Relaxed point defects in In3CuTe2Sb2 (C2)

Each is one defect in a periodic cell, named by the atoms that it adds and removes. Nearby atoms may have rearranged, and its site needn't be the most stable one. Unless it was free, the lattice is the bulk crystal's, which may come from another functional.

One interstitial Sb atom (Cu6In18Sb13Te12, charge -2, atomic moments summing to 0.5 μB), relaxed in r2SCAN+rVV10:
49
Lattice="-4.2935 9.5618 -5.7147 4.2935 9.5618 5.7147 5.665 0 -11.3837" pbc="T T T"
Sb 2.074 11.48 -15.236
In 2.895 12.671 -12.846
In 2.886 6.27 -12.722
Te 0.529 8.273 -12.419
Cu 5.612 9.674 -11.307
Te 3.903 4.615 -10.582
Te 3.578 11.065 -10.602
In 1.354 9.307 -9.862
Sb 6.614 8.099 -9.578
Sb -0.697 11.165 -9.476
Sb 6.439 14.555 -9.421
In 4.037 0.622 -8.715
In 4.54 6.545 -8.606
In -2.806 9.625 -8.433
In 4.405 12.901 -8.421
In 0.914 5.144 -7.733
Sb 2.167 7.692 -7.676
Sb 2.221 14.481 -7.575
In 0.144 12.615 -7.253
In 7.308 9.422 -7.23
Te 4.693 10.559 -6.834
Te -2.068 7.757 -6.414
Te 4.932 4.718 -6.344
Cu 2.527 9.404 -5.794
Cu 2.934 16.247 -5.848
Cu 2.958 3.228 -5.568
Sb 4.876 14.487 -5.359
Te 0.562 10.889 -5.002
Te 7.99 7.926 -4.911
Te 0.926 4.691 -4.804
In 4.142 11.925 -4.243
In 5.646 6.376 -4.115
In -1.815 9.362 -4.143
Sb 3.568 8.258 -3.759
Sb 2.839 15.31 -3.38
In 1.538 12.779 -2.98
In 1.422 6.711 -2.818
Sb 6.227 11.804 -2.001
Sb -0.753 8.173 -1.828
Sb -0.585 14.374 -1.83
In 4.309 9.793 -1.479
Te 2.257 4.795 -0.809
Te 1.965 11.155 -0.578
Cu 0.267 3.405 -0.127
Cu 0.085 16.052 -0.006
Te 5.121 8.007 0.628
In 2.999 6.224 1.564
In 2.886 12.745 1.641
Sb 3.706 11.291 3.883

One interstitial Sb atom (Cu6In18Sb13Te12, charge -4, atomic moments summing to 0.6 μB), loosely relaxed in r2SCAN+rVV10:
49
Lattice="-4.2935 9.5618 -5.7147 4.2935 9.5618 5.7147 5.665 0 -11.3837" pbc="T T T"
Sb 2.033 11.36 -15.224
In 3.009 6.344 -12.751
In 2.832 12.538 -12.824
Te 0.593 8.224 -12.428
Cu 5.585 9.743 -11.225
Te 4.038 4.605 -10.685
Te 3.598 11.188 -10.475
In 1.439 9.373 -9.928
Sb 6.575 8.075 -9.553
Sb -0.703 11.16 -9.539
Sb 6.49 14.587 -9.409
In 4.444 6.526 -8.629
In -2.803 9.616 -8.472
In 0.736 5.133 -7.797
Sb 2.053 7.688 -7.739
In 4.658 13.275 -7.749
Sb 2.179 14.58 -7.585
In 0.221 12.601 -7.339
In 7.295 9.433 -7.219
Te 4.678 10.56 -6.87
Te -2.14 7.685 -6.476
Te 4.888 4.682 -6.397
Cu 2.527 9.339 -5.845
Cu 2.987 16.246 -5.785
Cu 2.88 3.245 -5.591
Te 0.53 10.827 -5.1
Sb 5.078 14.605 -5.125
Te 7.985 7.833 -4.97
Te 0.911 4.773 -4.794
In 4.128 11.988 -4.262
In 5.614 6.335 -4.179
In -1.823 9.277 -4.18
Sb 3.573 8.249 -3.779
Sb 2.59 15.28 -3.42
In 8.24 10.081 -2.998
In 1.456 12.706 -3.046
In 1.464 6.696 -2.757
Sb 6.208 11.85 -2.067
Sb -0.678 14.259 -1.864
Sb -0.665 8.268 -1.81
In 4.322 9.83 -1.524
Te 2.353 4.771 -0.782
Te 1.969 11.177 -0.568
Cu 0.41 3.333 -0.107
Cu 0.037 15.931 -0.07
Te 5.102 8.06 0.58
In 3.016 6.24 1.586
In 2.924 12.769 1.65
Sb 3.73 11.284 3.882

One interstitial In atom (Cu6In19Sb12Te12, charge +3), relaxed in r2SCAN+rVV10:
49
Lattice="-4.2935 9.5618 -5.7147 4.2935 9.5618 5.7147 5.665 0 -11.3837" pbc="T T T"
Sb 2.207 11.184 -15.06
In 0.288 9.479 -13.851
In 2.967 6.287 -13.013
In 2.875 12.763 -12.833
Te 0.655 7.6 -11.865
Cu 5.597 3.062 -11.324
Te 3.625 4.74 -10.678
Te 3.65 11.046 -10.692
In 1.389 9.485 -9.812
Sb 6.277 7.964 -9.728
Sb -0.789 11.227 -9.641
Sb 6.285 14.497 -9.517
In -2.8 9.589 -8.604
In 4.239 6.532 -8.487
In 4.218 12.885 -8.548
Sb 2.12 14.483 -7.632
Sb 2.187 8.138 -7.515
In 7.104 9.357 -7.508
In 0.013 12.668 -7.36
In 0.122 6.298 -7.2
Te 4.879 4.723 -6.365
Te -2.22 7.835 -6.441
Te 4.878 11.006 -6.445
Cu 2.851 3.277 -5.762
Cu 2.748 15.912 -5.655
Cu 2.84 9.674 -5.618
Te 0.831 11.143 -5.056
Te 0.81 4.64 -4.986
Te 7.979 7.989 -4.945
In 7.933 11.044 -4.893
In -1.318 9.44 -4.278
In 5.643 6.391 -4.155
In 5.531 12.784 -4.198
Sb 3.482 8.085 -3.772
Sb 3.396 14.474 -3.692
In 1.426 6.432 -2.811
In 1.344 12.828 -2.767
Sb -0.626 8.118 -1.931
Sb 6.632 11.232 -1.941
Sb -0.691 14.525 -1.869
In 4.429 9.466 -1.567
Te 1.965 4.489 -0.714
Te 2.139 11.027 -0.696
Cu 0.035 9.711 -0.081
Cu 0.007 16.087 -0.006
Te 5.038 7.806 0.705
In 2.755 6.173 1.488
In 2.747 12.754 1.487
Sb 3.594 11.189 3.676

One interstitial In atom (Cu6In19Sb12Te12, charge +1), relaxed in r2SCAN+rVV10:
49
Lattice="-4.2935 9.5618 -5.7147 4.2935 9.5618 5.7147 5.665 0 -11.3837" pbc="T T T"
Sb 2.062 11.302 -15.24
In 3.107 6.334 -13.011
In 2.83 12.686 -12.958
Te 0.647 7.965 -12.128
Te 3.584 10.943 -10.805
Te 3.677 4.664 -10.63
In 1.297 9.491 -9.8
Sb 6.359 8.08 -9.478
Sb -0.803 11.292 -9.496
Sb 6.346 14.447 -9.505
In 4.119 12.786 -8.742
In 4.26 0.176 -8.571
In 4.268 6.512 -8.521
Sb 2.19 8.114 -7.552
Sb 2.063 14.478 -7.631
In 0.068 6.356 -7.163
In 7.168 9.496 -7.221
In -0.038 12.69 -7.221
Te 4.873 4.691 -6.371
Te -2.243 7.88 -6.4
Te 4.874 11.05 -6.412
In 4.932 14.404 -6.343
Cu 2.842 9.681 -5.68
Cu 2.841 3.321 -5.63
Cu 2.848 15.992 -5.647
Te 0.793 4.701 -4.954
Te 7.951 7.888 -4.97
Te 0.8 11.092 -4.998
In 5.648 6.371 -4.19
In -1.48 9.525 -4.193
In 5.62 12.562 -3.977
Sb 3.549 8.153 -3.801
Sb 3.457 14.438 -3.631
In 1.504 6.519 -2.854
In 1.403 0.134 -2.829
In 1.332 12.823 -2.779
Sb -0.54 8.184 -1.938
Sb -0.701 14.467 -1.824
Sb 6.498 11.232 -1.718
In 4.368 9.443 -1.473
Te 2.026 4.711 -0.681
Te 2.083 11.02 -0.675
Cu 0.016 3.278 -0.019
Cu 0.051 9.635 0.036
Cu 0.032 16.026 0.027
Te 5.092 7.83 0.778
In 2.808 12.669 1.545
In 2.805 6.279 1.593
Sb 3.612 11.291 3.826

Te in place of one Cu atom (Cu5In18Sb12Te13, charge +1), relaxed in r2SCAN+rVV10:
48
Lattice="-4.2935 9.5618 -5.7147 4.2935 9.5618 5.7147 5.665 0 -11.3837" pbc="T T T"
Sb 2.237 10.744 -14.887
In 2.84 6.496 -13.012
In 2.831 12.758 -12.985
Te 0.513 7.878 -12.051
Te 4.942 2.503 -11.065
Te 3.647 11.125 -10.751
Te 3.108 5.107 -10.582
In 1.42 9.512 -9.881
Sb 6.272 8.02 -9.612
Sb -0.655 11.355 -9.562
Sb 6.404 14.504 -9.489
In -2.548 9.578 -8.626
In 4.307 12.9 -8.585
In 4.179 6.621 -8.462
Sb 2.254 14.499 -7.599
Sb 2.112 8.211 -7.507
In 0.114 6.256 -7.299
In 7.035 9.275 -7.264
In 0.112 12.772 -7.279
Te 4.936 11.053 -6.467
Te 4.846 4.712 -6.424
Te -2.196 7.789 -6.441
Cu 2.83 3.308 -5.695
Cu 2.895 9.732 -5.652
Cu 2.812 15.998 -5.655
Te 0.855 4.745 -4.96
Te 7.933 7.836 -4.973
Te 0.883 11.178 -5.003
In -1.12 9.331 -4.316
In 5.48 12.679 -4.181
In 5.645 6.293 -4.146
Sb 3.574 8.149 -3.808
Sb 3.37 14.435 -3.767
In 1.567 6.51 -2.782
In 8.358 9.607 -2.768
In 1.322 12.897 -2.715
Sb -0.551 8.112 -1.885
Sb 6.421 11.389 -1.898
Sb -0.752 14.559 -1.921
In 4.351 9.55 -1.522
Te 2.098 4.623 -0.748
Te 2.083 11.098 -0.605
Cu 0.01 9.711 -0.011
Cu 0.023 16.009 -0.001
Te 5.086 7.88 0.693
In 2.789 6.288 1.436
In 2.898 12.778 1.606
Sb 3.633 10.828 3.537

Te in place of one Cu atom (Cu5In18Sb12Te13, charge +2, atomic moments summing to 0.5 μB), relaxed in r2SCAN+rVV10:
48
Lattice="-4.2935 9.5618 -5.7147 4.2935 9.5618 5.7147 5.665 0 -11.3837" pbc="T T T"
Sb 2.054 11.206 -15.207
In 2.814 6.3 -12.946
In 2.821 12.644 -12.926
Te 0.554 7.904 -12.174
Cu 5.659 16.039 -11.382
Te 3.635 11.023 -10.7
Te 3.035 4.828 -10.473
In 1.371 9.421 -9.901
Sb -0.673 11.295 -9.553
Sb 6.372 8.067 -9.516
Sb 6.401 14.474 -9.538
In 4.145 0.171 -8.555
In 4.331 12.882 -8.606
In 4.255 6.563 -8.457
In -2.635 9.664 -8.482
Sb 2.104 8.084 -7.565
Sb 2.298 14.46 -7.554
In 0.388 12.464 -7.262
In 0.044 6.223 -7.25
In 7.057 9.369 -7.111
Te 4.832 11.023 -6.452
Te 4.868 4.664 -6.4
Te -2.222 7.815 -6.371
Cu 2.846 3.286 -5.679
Cu 2.836 9.602 -5.699
Cu 2.829 16.084 -5.683
Te 0.829 4.676 -4.964
Te 7.915 7.822 -4.91
Te 0.815 10.963 -4.897
In 5.631 6.207 -4.109
In -1.474 9.402 -4.109
In 5.274 12.471 -4.037
Sb 3.602 8.101 -3.833
Sb 3.364 14.476 -3.802
In 1.459 6.591 -2.92
In 1.308 12.884 -2.813
Sb -0.659 8.038 -1.784
Sb 6.385 11.274 -1.79
Sb -0.75 14.445 -1.807
In 4.338 9.409 -1.479
Te 2.622 4.838 -0.896
Te 2.049 11.019 -0.737
Te -0.172 3.848 -0.458
Cu 0.026 9.648 0.028
Te 5.097 7.893 0.828
In 2.816 12.694 1.421
In 2.848 6.276 1.612
Sb 3.574 11.099 3.616

Te in place of one In atom (Cu6In17Sb12Te13, charge +1), relaxed in r2SCAN+rVV10:
48
Lattice="-4.2935 9.5618 -5.7147 4.2935 9.5618 5.7147 5.665 0 -11.3837" pbc="T T T"
Sb 1.978 11.386 -15.227
In 2.843 6.347 -12.908
In 2.83 12.652 -12.852
Te 0.616 7.723 -11.745
Te 3.612 4.698 -10.696
Te 3.668 11.039 -10.655
In 1.412 9.5 -9.704
Sb 6.302 8.063 -9.61
Sb -0.743 11.272 -9.489
Sb 6.34 14.509 -9.484
Te 4.249 0.04 -8.535
In 4.25 6.508 -8.537
In 4.251 12.921 -8.535
Sb 2.158 14.505 -7.588
Sb 2.198 8.063 -7.46
In 7.087 9.499 -7.367
In 0.057 6.288 -7.235
In 0.046 12.711 -7.241
Te -2.263 7.842 -6.463
Te 4.89 4.702 -6.376
Te 4.833 11.04 -6.414
Cu 2.884 3.314 -5.606
Cu 2.793 9.681 -5.613
Cu 2.795 15.931 -5.598
Te 7.882 7.724 -5.326
Te 0.802 4.671 -4.977
Te 0.694 11.043 -4.993
In 5.657 6.347 -4.162
In -1.605 9.464 -4.193
In 5.67 12.653 -4.217
Sb 3.536 8.127 -3.768
Sb 3.521 14.378 -3.747
In 1.417 0.158 -2.844
In 1.418 6.533 -2.844
In 1.417 12.797 -2.844
Sb -0.7 8.127 -1.919
Sb -0.688 14.377 -1.942
Sb 6.521 11.387 -1.842
In 4.439 9.465 -1.495
Te 2.032 4.67 -0.711
Te 2.141 11.045 -0.693
Cu -0.046 3.309 -0.082
Cu 0.045 9.679 -0.074
Cu 0.036 15.931 -0.092
Te 5.096 7.842 0.775
In 2.776 6.287 1.546
In 2.787 12.713 1.554
Sb 3.578 11.271 3.8

Sb in place of one Cu atom (Cu5In18Sb13Te12, charge +1, atomic moments summing to 0.5 μB), relaxed in r2SCAN+rVV10:
48
Lattice="-4.2935 9.5618 -5.7147 4.2935 9.5618 5.7147 5.665 0 -11.3837" pbc="T T T"
Sb 2.063 11.252 -15.252
In 2.83 6.266 -12.95
In 2.794 12.661 -12.934
Te 0.563 7.903 -12.217
Te 3.603 11.031 -10.717
Te 2.956 4.834 -10.469
In 1.34 9.406 -9.919
Sb 6.326 8.026 -9.579
Sb -0.705 11.271 -9.553
Sb 6.447 14.464 -9.568
In 4.39 12.869 -8.618
In 4.206 6.547 -8.485
In -2.772 9.743 -8.486
Sb 2.084 8.097 -7.564
Sb 2.35 14.44 -7.57
In 0.037 6.21 -7.285
In 0.432 12.439 -7.292
In 7.166 9.361 -7.232
Te 4.862 10.963 -6.503
Te 4.843 4.672 -6.403
Te -2.233 7.813 -6.44
Cu 2.836 3.259 -5.692
Cu 2.833 9.612 -5.695
Cu 2.832 16.078 -5.692
Te 0.828 4.672 -4.983
Te 7.899 7.813 -4.944
Te 0.804 10.96 -4.883
In -1.502 9.361 -4.152
In 5.628 6.21 -4.099
In 5.237 12.438 -4.092
Sb 3.583 8.098 -3.824
Sb 3.318 14.439 -3.815
In 1.461 6.549 -2.901
In 8.442 9.742 -2.899
In 1.28 12.866 -2.769
Sb -0.658 8.028 -1.805
Sb 6.375 11.269 -1.831
Sb -0.778 14.461 -1.818
In 4.328 9.405 -1.468
Te 2.72 4.841 -0.918
Te 2.065 11.032 -0.667
Sb 0.002 4 -0.009
Cu 0.002 9.667 0.001
Cu 0 16.041 -0.001
Te 5.104 7.906 0.833
In 2.873 12.663 1.548
In 2.839 6.265 1.566
Sb 3.603 11.25 3.864

Cu in place of one Te atom (Cu7In18Sb12Te11, charge +1), relaxed in r2SCAN+rVV10:
48
Lattice="-4.2935 9.5618 -5.7147 4.2935 9.5618 5.7147 5.665 0 -11.3837" pbc="T T T"
Sb 2.067 11.386 -15.168
In 2.882 6.284 -12.931
In 2.619 12.904 -12.825
Te 0.59 7.881 -12.139
Cu 5.637 3.3 -11.383
Cu 5.666 9.575 -11.357
Te 3.668 11.109 -10.753
Te 3.636 4.74 -10.624
In 1.488 9.449 -9.894
Sb -0.606 11.318 -9.512
Sb 6.339 14.473 -9.513
Sb 6.217 8.002 -9.393
In 4.305 0.113 -8.62
In 4.276 12.849 -8.523
In 4.356 6.221 -8.148
Sb 2.193 14.537 -7.679
Sb 2.231 8.063 -7.554
In 0.009 6.379 -7.301
In 7.229 9.456 -7.238
In 0.108 12.745 -7.199
Te -2.28 7.925 -6.422
Te 4.924 11.042 -6.391
Cu 4.621 4.372 -6.274
Cu 2.871 9.633 -5.664
Cu 2.818 16.063 -5.704
Cu 2.646 3.137 -5.615
Te 0.778 4.735 -5.025
Te 7.855 7.801 -4.991
Te 0.814 11.024 -5.012
In 5.534 6.026 -4.442
In 5.636 12.744 -4.198
In -1.497 9.531 -4.139
Sb 3.59 8.04 -3.839
Sb 3.448 14.465 -3.83
In 1.48 0.214 -2.881
In 1.458 6.528 -2.845
In 1.375 12.818 -2.829
Sb 6.531 11.325 -1.958
Sb -0.672 8.087 -1.898
Sb -0.731 14.463 -1.909
In 4.409 9.496 -1.561
Te 2.056 4.688 -0.703
Te 2.064 10.993 -0.691
Cu -0.011 16.014 -0.043
Te 5.08 7.919 0.734
In 2.774 6.347 1.546
In 2.792 12.669 1.534
Sb 3.651 11.305 3.819

Cu in place of one Te atom (Cu7In18Sb12Te11, charge -1), relaxed in r2SCAN+rVV10:
48
Lattice="-4.2935 9.5618 -5.7147 4.2935 9.5618 5.7147 5.665 0 -11.3837" pbc="T T T"
Sb 2.12 11.545 -14.966
In 2.873 6.283 -12.987
In 2.702 13.076 -12.521
Te 0.605 7.909 -12.127
Cu 5.616 3.217 -11.337
Cu 5.718 9.385 -11.246
Te 3.583 4.7 -10.72
Te 3.807 11.067 -10.706
In 1.463 9.59 -9.936
Sb -0.541 11.625 -9.791
Sb 6.283 14.522 -9.582
Sb 6.038 7.749 -9.283
In 4.362 0.185 -8.589
In 4.267 12.861 -8.501
In 4.066 5.781 -7.954
Sb 2.219 8.044 -7.721
Sb 2.255 14.567 -7.561
In -0.051 6.488 -7.318
In 7.214 9.353 -7.32
In 0.131 12.783 -7.273
Te -2.276 8.164 -6.505
Te 4.915 10.979 -6.435
Cu 4.646 4.15 -6.003
Cu 2.428 3.271 -5.929
Cu 2.853 9.501 -5.759
Cu 2.847 16.091 -5.617
Te 0.589 4.746 -5.082
Te 0.85 11.009 -5.064
Te 7.947 7.865 -4.973
In 5.813 5.838 -4.452
In 5.603 12.712 -4.27
In -1.507 9.631 -4.102
Sb 3.661 7.819 -4.017
Sb 3.451 14.454 -3.765
In 1.52 0.433 -3.083
In 1.461 6.474 -2.928
In 1.383 12.778 -2.828
Sb 6.392 11.196 -2.059
Sb -0.644 8.07 -1.927
Sb -0.639 14.508 -1.921
In 4.35 9.307 -1.706
Te 2.024 4.648 -0.741
Te 2.049 10.868 -0.721
Cu 0.081 16.141 -0.124
Te 5.059 7.934 0.725
In 2.711 6.319 1.544
In 2.669 12.636 1.501
Sb 3.599 11.297 3.785

Cu in place of one Te atom (Cu7In18Sb12Te11, charge -3), loosely relaxed in r2SCAN+rVV10:
48
Lattice="-4.2935 9.5618 -5.7147 4.2935 9.5618 5.7147 5.665 0 -11.3837" pbc="T T T"
Sb 2.22 11.367 -15.149
In 2.863 6.299 -12.931
In 2.544 12.819 -12.673
Te 0.617 7.973 -12.085
Cu 5.621 3.221 -11.354
Cu 5.783 9.37 -11.209
Te 3.629 4.739 -10.664
Te 3.87 11.026 -10.668
In 1.512 9.608 -9.857
Sb -0.443 11.716 -9.801
Sb 6.25 14.582 -9.548
Sb 6.081 7.722 -9.251
In 4.381 0.192 -8.625
In 4.187 12.924 -8.532
In 4.206 5.715 -7.768
Sb 2.292 8.025 -7.671
Sb 2.22 14.677 -7.575
In 0.02 6.455 -7.326
In 7.251 9.364 -7.32
In 0.144 12.852 -7.249
Te -2.294 8.045 -6.619
Te 4.942 11.031 -6.468
Cu 4.713 4.002 -5.895
Cu 2.359 3.343 -5.817
Cu 2.874 9.573 -5.754
Cu 2.885 16.094 -5.59
Te 0.865 11.07 -5.077
Te 0.548 4.83 -4.975
Te 7.867 7.867 -4.954
In 5.531 5.921 -4.461
In -1.451 9.493 -4.25
In 5.657 12.711 -4.271
Sb 3.619 8.036 -3.863
Sb 3.495 14.431 -3.767
In 1.601 0.484 -3.1
In 1.468 6.581 -2.847
In 1.381 12.826 -2.803
Sb 6.475 11.29 -1.999
Sb -0.677 8.108 -1.907
Sb -0.732 14.394 -1.874
In 4.384 9.446 -1.596
Te 2.021 4.678 -0.729
Te 2.07 10.939 -0.664
Cu -0.015 16.116 -0.143
Te 5.09 7.942 0.758
In 2.752 6.288 1.603
In 2.62 12.694 1.564
Sb 3.631 11.309 3.77

Cu in place of one Te atom (Cu7In18Sb12Te11, charge -2, atomic moments summing to 0.6 μB), relaxed in r2SCAN+rVV10:
48
Lattice="-4.2935 9.5618 -5.7147 4.2935 9.5618 5.7147 5.665 0 -11.3837" pbc="T T T"
Sb 2.168 11.451 -15.058
In 2.88 6.3 -12.943
In 2.628 12.95 -12.594
Te 0.618 7.943 -12.097
Cu 5.62 3.228 -11.342
Cu 5.759 9.369 -11.209
Te 3.617 4.73 -10.675
Te 3.855 11.053 -10.677
In 1.505 9.605 -9.895
Sb -0.48 11.673 -9.788
Sb 6.273 14.562 -9.546
Sb 6.055 7.727 -9.247
In 4.372 0.185 -8.598
In 4.228 12.907 -8.507
In 4.108 5.736 -7.829
Sb 2.264 8.049 -7.685
Sb 2.235 14.632 -7.559
In -0.01 6.487 -7.317
In 7.231 9.368 -7.318
In 0.139 12.824 -7.254
Te -2.287 8.11 -6.558
Te 4.936 11.021 -6.444
Cu 2.393 3.311 -5.863
Cu 4.681 4.059 -5.913
Cu 2.869 9.565 -5.751
Cu 2.871 16.098 -5.591
Te 0.857 11.051 -5.063
Te 0.571 4.797 -5.022
Te 7.911 7.872 -4.959
In 5.673 5.897 -4.446
In 5.644 12.72 -4.26
In -1.477 9.566 -4.171
Sb 3.636 7.946 -3.935
Sb 3.485 14.448 -3.757
In 1.561 0.469 -3.086
In 1.468 6.533 -2.882
In 1.391 12.807 -2.81
Sb 6.438 11.244 -2.02
Sb -0.651 8.097 -1.908
Sb -0.678 14.452 -1.888
In 4.365 9.386 -1.643
Te 2.027 4.669 -0.726
Te 2.06 10.909 -0.683
Cu 0.035 16.126 -0.118
Te 5.08 7.948 0.749
In 2.649 12.677 1.535
In 2.735 6.312 1.585
Sb 3.616 11.314 3.782

Cu in place of one Sb atom (Cu7In18Sb11Te12, charge -2), relaxed in r2SCAN+rVV10:
48
Lattice="-4.2935 9.5618 -5.7147 4.2935 9.5618 5.7147 5.665 0 -11.3837" pbc="T T T"
In 2.484 12.822 -14.424
In 2.799 6.451 -12.935
Te 0.519 7.968 -12.158
Cu 5.601 15.73 -11.44
Cu 5.597 9.659 -11.32
Cu 5.678 3.63 -11.217
Te 3.56 11.17 -10.869
Te 3.486 4.825 -10.672
Cu 6.089 1.43 -10.32
In 1.453 9.532 -9.907
Sb 6.367 8.091 -9.46
Sb -0.758 11.236 -9.444
Sb 6.376 14.387 -9.4
In 4.454 0.249 -8.828
In 4.214 12.762 -8.605
In 4.264 6.503 -8.431
In -2.762 9.596 -8.371
Sb 2.135 8.092 -7.59
Sb 2.175 14.43 -7.59
In 0.047 6.232 -7.236
In 0.086 12.627 -7.156
In 7.244 9.355 -7.115
Te 4.901 4.482 -6.513
Te 4.971 11.017 -6.406
Te -2.274 7.633 -6.344
Cu 2.821 3.164 -5.695
Cu 2.918 9.624 -5.726
Cu 2.855 15.982 -5.689
Te 0.87 10.977 -4.954
Te 0.822 4.628 -4.933
Te 7.864 7.608 -4.947
In 5.547 6.105 -4.227
In -1.769 9.719 -4.185
In 5.625 12.602 -4.077
Sb 3.534 8.055 -3.82
Sb 3.506 14.402 -3.797
In 1.34 6.605 -2.877
In 1.405 12.83 -2.806
Sb -0.736 8.221 -1.95
Sb 6.507 11.137 -1.873
Sb -0.879 14.192 -1.93
In 4.298 9.476 -1.506
Te 2.113 4.802 -0.729
Te 2.062 11.067 -0.532
Te 5.137 7.897 0.785
In 2.89 6.34 1.62
In 2.905 12.64 1.849
Sb 3.772 11.162 4.245

Cu in place of one Sb atom (Cu7In18Sb11Te12, charge -4), loosely relaxed in r2SCAN+rVV10:
48
Lattice="-4.2935 9.5618 -5.7147 4.2935 9.5618 5.7147 5.665 0 -11.3837" pbc="T T T"
Cu 1.874 11.055 -15.693
In 2.599 12.704 -13.991
In 2.791 6.306 -13.025
Te 0.518 7.877 -12.129
Cu 5.514 9.643 -11.372
Cu 5.701 15.748 -11.33
Te 3.482 11.184 -10.905
Cu 5.833 3.732 -10.842
Te 3.551 4.873 -10.61
In 1.367 9.542 -9.932
Sb -0.834 11.278 -9.503
Sb 6.532 14.193 -9.474
Sb 6.427 8.265 -9.409
In 4.484 0.24 -8.68
In 4.24 12.827 -8.657
In 4.316 6.639 -8.441
In -2.858 9.726 -8.27
Sb 2.134 8.153 -7.611
Sb 2.159 14.445 -7.589
In 0.091 6.235 -7.218
In 0.04 12.655 -7.229
In 7.392 9.478 -7.025
Te 4.874 4.62 -6.484
Te 4.976 11.056 -6.422
Te -2.2 7.668 -6.342
Cu 2.797 3.258 -5.732
Cu 2.924 9.65 -5.719
Cu 2.784 16.011 -5.669
Te 0.812 10.988 -5.063
Te 0.756 4.631 -4.948
Te 7.914 7.634 -4.883
In 5.574 6.194 -4.198
In -1.761 9.67 -4.118
In 5.65 12.653 -4.103
Sb 3.531 8.081 -3.805
Sb 3.511 14.438 -3.805
In 1.342 12.864 -2.953
In 1.35 6.564 -2.917
Sb -0.751 8.105 -1.932
Sb 6.479 11.192 -1.881
Sb -0.799 14.356 -1.929
In 4.237 9.568 -1.532
Sb -0.378 1.69 -0.988
Te 1.881 11.042 -0.849
Te 2.131 4.845 -0.684
Te 5.126 8.028 0.794
In 2.885 6.444 1.617
In 3.016 12.101 1.834

Cu in place of one Sb atom (Cu7In18Sb11Te12, charge +1, atomic moments summing to 0.6 μB), relaxed in r2SCAN+rVV10:
48
Lattice="-4.2935 9.5618 -5.7147 4.2935 9.5618 5.7147 5.665 0 -11.3837" pbc="T T T"
Cu 1.925 11.317 -15.53
In 0.24 9.716 -14.395
In 2.702 12.596 -13.411
In 2.887 6.301 -12.88
Te 0.6 7.893 -12.14
Cu 5.647 15.924 -11.373
Te 3.589 11.143 -10.877
Te 3.637 4.689 -10.582
In 1.414 9.521 -9.906
Sb 6.346 8.165 -9.478
Sb -0.753 11.275 -9.497
Sb 6.376 14.423 -9.434
In 4.222 12.826 -8.602
In 4.279 6.558 -8.461
In -2.795 9.642 -8.497
Sb 2.135 8.13 -7.585
Sb 2.189 14.449 -7.543
In 0.072 6.27 -7.221
In 0.082 12.634 -7.199
In 7.127 9.454 -7.116
Te 4.898 4.672 -6.4
Te -2.267 7.767 -6.392
Te 4.82 11.047 -6.364
Cu 2.872 3.244 -5.707
Cu 2.866 16.02 -5.671
Cu 2.756 9.64 -5.647
Te 0.821 4.619 -4.979
Te 7.908 7.773 -4.93
Te 0.625 10.979 -4.918
In 5.59 6.239 -4.102
In -1.872 9.532 -4.116
In 5.629 12.639 -4.093
Sb 3.5 8.09 -3.787
Sb 3.519 14.456 -3.783
In 1.368 6.518 -2.872
In 1.409 12.839 -2.841
Sb -0.729 8.16 -1.908
Sb 6.617 11.224 -1.896
Sb -0.723 14.385 -1.888
In 4.414 9.475 -1.532
Te 2.123 4.742 -0.654
Te 2.132 11.057 -0.644
Cu 0.002 3.472 -0.116
Cu -0.005 9.688 -0.012
Te 5.123 7.881 0.75
In 2.825 6.374 1.632
In 2.854 12.642 1.696
Sb 3.688 11.173 4.02

Cu in place of one Sb atom (Cu7In18Sb11Te12, charge -1, atomic moments summing to 0.6 μB), relaxed in r2SCAN+rVV10:
48
Lattice="-4.2935 9.5618 -5.7147 4.2935 9.5618 5.7147 5.665 0 -11.3837" pbc="T T T"
In 0.2 9.698 -14.467
In 2.826 6.402 -12.923
Te 0.549 7.931 -12.123
Cu 5.599 15.761 -11.46
Cu 5.615 9.692 -11.31
Cu 5.719 3.598 -11.21
Te 3.567 11.189 -10.887
Te 3.531 4.805 -10.653
Cu 6.062 1.435 -10.265
In 1.476 9.547 -9.897
Sb 6.369 8.119 -9.451
Sb -0.751 11.244 -9.479
Sb 6.375 14.399 -9.423
In 6.766 3.294 -8.663
In 4.223 12.764 -8.612
In 4.267 6.531 -8.428
In -2.76 9.615 -8.395
Sb 2.126 8.1 -7.577
Sb 2.185 14.426 -7.581
In 0.054 6.222 -7.247
In 0.069 12.639 -7.187
In 7.222 9.388 -7.099
Te 4.927 4.519 -6.511
Te -2.275 7.643 -6.371
Te 4.911 11.016 -6.394
Cu 2.85 3.179 -5.729
Cu 2.837 9.64 -5.689
Cu 2.843 15.99 -5.686
Te 0.831 4.607 -4.964
Te 0.713 10.954 -4.956
Te 7.88 7.631 -4.94
In 5.559 6.123 -4.201
In -1.857 9.569 -4.125
In 5.631 12.617 -4.103
Sb 3.533 8.064 -3.822
Sb 3.494 14.397 -3.805
In 1.346 6.589 -2.912
In 1.383 12.807 -2.837
Sb -0.722 8.199 -1.9
Sb 6.561 11.156 -1.913
Sb -0.869 14.208 -1.944
In 4.342 9.471 -1.521
Te 2.116 4.822 -0.736
Te 2.098 11.067 -0.565
Te 5.138 7.908 0.778
In 2.882 6.361 1.617
In 2.899 12.641 1.826
Sb 3.772 11.171 4.235
